Relaxed structures: P-3m1 Nd2O3(01-11) on P63/mmc WSe2(0001)

3 cells of Nd2O3(01-11) on 8 of WSe2(0001), with [10-1-1] along [5-4-10]; the film is strained by −0.8% and −3.6% in the plane and +2.8% along its normal. The learned potential PET-MAD placed the film on the substrate, for up to three pairs of terminations. DFT then relaxed up to 6 Å on each side of the interface, with the rest of the substrate held and the rest of the film rigid, and the same atoms of each slab alone.

The interface (42 Nd, 63 O, 64 Se and 32 W atoms), relaxed in r2SCAN+rVV10:
201
Lattice="-1.6497 8.5719 0 -8.2483 -2.8573 0 0 0 60.48" pbc="T T F"
Se -6.592 -1.912 7.281
Se -8.242 0.946 7.281
Se -4.942 0.946 7.281
Se -1.643 0.946 7.281
Se -6.592 3.803 7.281
Se -3.293 3.803 7.281
Se -4.942 6.66 7.281
Se -1.643 6.66 7.281
W -8.245 -0.959 8.945
W -4.945 -0.959 8.945
W -6.595 1.898 8.945
W -3.296 1.898 8.945
W -8.245 4.755 8.945
W -4.945 4.755 8.945
W -1.646 4.755 8.945
W -3.296 7.613 8.945
Se -6.595 -1.912 10.605
Se -8.245 0.945 10.605
Se -4.945 0.945 10.605
Se -1.646 0.945 10.605
Se -6.595 3.802 10.605
Se -3.296 3.803 10.605
Se -4.945 6.66 10.605
Se -1.646 6.66 10.605
Se -8.248 -0.952 13.921
Se -4.949 -0.952 13.921
Se -6.599 1.905 13.921
Se -3.299 1.905 13.921
Se -8.248 4.762 13.921
Se -4.949 4.762 13.921
Se -1.65 4.762 13.921
Se -3.299 7.619 13.921
W -6.599 -1.905 15.587
W -8.248 0.952 15.587
W -4.949 0.952 15.587
W -1.65 0.952 15.587
W -6.599 3.81 15.587
W -3.299 3.81 15.587
W -4.949 6.667 15.587
W -1.65 6.667 15.587
Se -8.248 -0.952 17.253
Se -4.949 -0.952 17.253
Se -6.599 1.905 17.253
Se -3.299 1.905 17.253
Se -8.248 4.762 17.253
Se -4.949 4.762 17.253
Se -1.65 4.762 17.253
Se -3.299 7.619 17.253
Se -6.599 -1.905 20.463
Se -8.248 0.952 20.463
Se -4.949 0.952 20.463
Se -1.65 0.952 20.463
Se -6.599 3.81 20.463
Se -3.299 3.81 20.463
Se -4.949 6.667 20.463
Se -1.65 6.667 20.463
W -8.248 -0.952 22.129
W -4.949 -0.952 22.129
W -6.599 1.905 22.129
W -3.299 1.905 22.129
W -8.248 4.762 22.129
W -4.949 4.762 22.129
W -1.65 4.762 22.129
W -3.299 7.619 22.129
Se -6.599 -1.905 23.795
Se -8.248 0.952 23.795
Se -4.949 0.952 23.795
Se -1.65 0.952 23.795
Se -6.599 3.81 23.795
Se -3.299 3.81 23.795
Se -4.949 6.667 23.795
Se -1.65 6.667 23.795
Se -8.277 -0.935 27.083
Se -4.979 -0.931 27.073
Se -6.63 1.921 27.058
Se -3.327 1.928 27.057
Se -8.276 4.789 27.073
Se -4.977 4.792 27.057
Se -1.673 4.798 27.067
Se -3.322 7.649 27.074
W -6.62 -1.886 28.748
W -8.279 0.98 28.733
W -4.983 0.979 28.727
W -1.688 0.977 28.743
W -6.621 3.825 28.725
W -3.329 3.842 28.716
W -4.972 6.695 28.733
W -1.676 6.699 28.745
Se -8.281 -0.926 30.405
Se -4.966 -0.924 30.411
Se -6.631 1.924 30.398
Se -3.344 1.945 30.377
Se -8.254 4.774 30.397
Se -4.977 4.786 30.391
Se -1.683 4.79 30.405
Se -3.33 7.646 30.415
O -2.878 1.366 33.143
O -6.184 3.304 33.106
O -9.502 5.197 33.095
Nd -0.671 1.405 33.81
Nd -3.974 3.311 33.797
Nd -7.279 5.223 33.787
O -1.394 3.959 34.144
O -4.696 5.87 34.134
O -6.358 -0.795 34.151
Nd -3.855 -0.304 34.324
Nd -7.158 1.617 34.295
Nd -2.213 6.373 34.285
O -1.657 -0.324 35.028
O -4.971 1.603 35.007
O -8.27 3.512 34.998
O -3.706 3.782 36.037
O -7 5.69 36.035
O -0.407 1.874 36.058
Nd -6.453 -0.972 36.745
Nd -1.503 3.792 36.747
Nd -4.797 5.694 36.746
O -3.929 -0.406 36.911
O -7.229 1.501 36.908
O -2.273 6.251 36.93
Nd -1.403 0.137 37.249
Nd -4.707 2.045 37.236
Nd -8.005 3.95 37.231
O -2.515 2.033 37.965
O -5.808 3.939 37.962
O -9.103 5.84 37.965
O -6.162 -0.463 39.029
O -1.213 4.299 39.029
O -4.512 6.204 39.029
Nd -3.995 -0.461 39.755
Nd -7.295 1.444 39.755
Nd -2.346 6.206 39.755
O -1.443 0.064 39.981
O -4.742 1.969 39.981
O -8.041 3.874 39.981
Nd -7.139 -2.265 40.199
Nd -2.19 2.497 40.199
Nd -5.489 4.402 40.199
O -8.273 -0.36 40.93
O -3.324 4.402 40.93
O -6.623 6.307 40.93
O -3.733 -0.067 42.018
O -7.033 1.838 42.018
O -2.084 6.6 42.018
Nd -1.567 -0.064 42.744
Nd -4.866 1.84 42.744
Nd -8.165 3.745 42.744
O -7.262 -2.396 42.97
O -2.313 2.366 42.97
O -5.613 4.271 42.97
Nd -8.009 0.036 43.188
Nd -3.061 4.799 43.188
Nd -6.36 6.703 43.188
O -5.844 0.037 43.919
O -9.143 1.942 43.919
O -4.194 6.704 43.919
O -1.305 0.33 45.006
O -4.604 2.235 45.006
O -7.903 4.14 45.006
Nd -7.387 -2.525 45.733
Nd -2.438 2.237 45.733
Nd -5.737 4.142 45.733
O -8.133 -0.095 45.959
O -3.184 4.668 45.959
O -6.483 6.572 45.959
Nd -5.581 0.433 46.177
Nd -8.88 2.338 46.177
Nd -3.931 7.1 46.177
O -3.415 0.433 46.907
O -6.715 2.338 46.907
O -1.766 7.1 46.907
O -7.078 -2.085 48.049
O -2.129 2.677 48.049
O -5.429 4.582 48.049
Nd -8.157 -0.147 48.797
Nd -3.208 4.615 48.797
Nd -6.507 6.52 48.797
O -5.64 0.387 49.117
O -8.939 2.292 49.117
O -3.99 7.054 49.117
Nd -3.133 0.921 49.281
Nd -6.432 2.825 49.281
Nd -1.483 7.588 49.281
O -0.914 0.961 50.04
O -4.213 2.866 50.04
O -7.512 4.771 50.04
O -7.906 0.277 51.08
O -2.957 5.04 51.08
O -6.256 6.944 51.08
Nd -5.701 0.286 51.844
Nd -9 2.191 51.844
Nd -4.051 6.953 51.844
O -3.211 0.788 52.019
O -6.511 2.693 52.019
O -1.562 7.455 52.019
Nd -0.65 1.403 52.362
Nd -3.949 3.308 52.362
Nd -7.248 5.213 52.362
O -6.659 -1.375 53.044
O -1.71 3.387 53.044
O -5.009 5.292 53.044

The strained slab of P-3m1 Nd2O3(01-11) alone (42 Nd and 63 O atoms), relaxed in r2SCAN+rVV10:
105
Lattice="-1.6497 8.5719 0 -8.2483 -2.8573 0 0 0 33.6" pbc="T T F"
O -2.898 1.389 6.919
O -6.197 3.294 6.918
O -9.496 5.199 6.919
Nd -0.69 1.404 7.614
Nd -3.989 3.309 7.614
Nd -7.288 5.214 7.614
O -6.351 -0.785 7.949
O -1.403 3.977 7.949
O -4.702 5.882 7.949
Nd -3.862 -0.281 8.124
Nd -7.161 1.624 8.123
Nd -2.212 6.386 8.124
O -1.671 -0.296 8.839
O -4.971 1.609 8.838
O -8.269 3.514 8.838
O -0.409 1.888 9.861
O -3.708 3.793 9.861
O -7.007 5.698 9.861
Nd -6.453 -0.958 10.571
Nd -1.504 3.804 10.571
Nd -4.803 5.708 10.571
O -3.929 -0.395 10.743
O -7.228 1.51 10.744
O -2.279 6.272 10.743
Nd -1.407 0.153 11.067
Nd -4.707 2.058 11.067
Nd -8.006 3.963 11.067
O -2.51 2.048 11.794
O -5.809 3.953 11.794
O -9.109 5.857 11.794
O -6.163 -0.452 12.863
O -1.214 4.31 12.863
O -4.514 6.215 12.863
Nd -3.997 -0.45 13.59
Nd -7.296 1.455 13.59
Nd -2.347 6.217 13.59
O -1.444 0.075 13.816
O -4.743 1.98 13.816
O -8.043 3.885 13.816
Nd -7.14 -2.254 14.034
Nd -2.191 2.508 14.034
Nd -5.491 4.413 14.034
O -8.274 -0.349 14.764
O -3.325 4.413 14.764
O -6.624 6.318 14.764
O -3.735 -0.056 15.852
O -7.034 1.849 15.852
O -2.085 6.611 15.852
Nd -1.568 -0.053 16.578
Nd -4.868 1.851 16.578
Nd -8.167 3.756 16.578
O -7.264 -2.385 16.804
O -2.315 2.377 16.804
O -5.614 4.282 16.804
Nd -8.011 0.048 17.022
Nd -3.062 4.81 17.022
Nd -6.361 6.715 17.022
O -5.846 0.048 17.753
O -9.145 1.953 17.753
O -4.196 6.715 17.753
O -1.306 0.341 18.84
O -4.605 2.246 18.84
O -7.905 4.151 18.84
Nd -7.388 -2.514 19.567
Nd -2.439 2.248 19.567
Nd -5.738 4.153 19.567
O -8.134 -0.084 19.793
O -3.185 4.678 19.793
O -6.485 6.583 19.793
Nd -5.582 0.444 20.011
Nd -8.882 2.349 20.011
Nd -3.933 7.111 20.011
O -3.417 0.444 20.742
O -6.716 2.349 20.742
O -1.767 7.112 20.742
O -7.08 -2.074 21.884
O -2.131 2.688 21.884
O -5.43 4.593 21.884
Nd -8.158 -0.136 22.631
Nd -3.209 4.627 22.631
Nd -6.509 6.531 22.631
O -5.641 0.398 22.951
O -8.941 2.303 22.951
O -3.992 7.065 22.951
Nd -3.134 0.932 23.116
Nd -6.434 2.836 23.116
Nd -1.484 7.599 23.116
O -0.915 0.972 23.874
O -4.214 2.877 23.874
O -7.514 4.782 23.874
O -7.907 0.288 24.914
O -2.958 5.051 24.914
O -6.257 6.955 24.914
Nd -5.702 0.297 25.678
Nd -9.001 2.202 25.678
Nd -4.052 6.964 25.678
O -3.213 0.799 25.853
O -6.512 2.704 25.853
O -1.563 7.466 25.853
Nd -0.651 1.414 26.197
Nd -3.951 3.319 26.197
Nd -7.25 5.224 26.197
O -6.66 -1.364 26.878
O -1.711 3.398 26.878
O -5.011 5.303 26.878
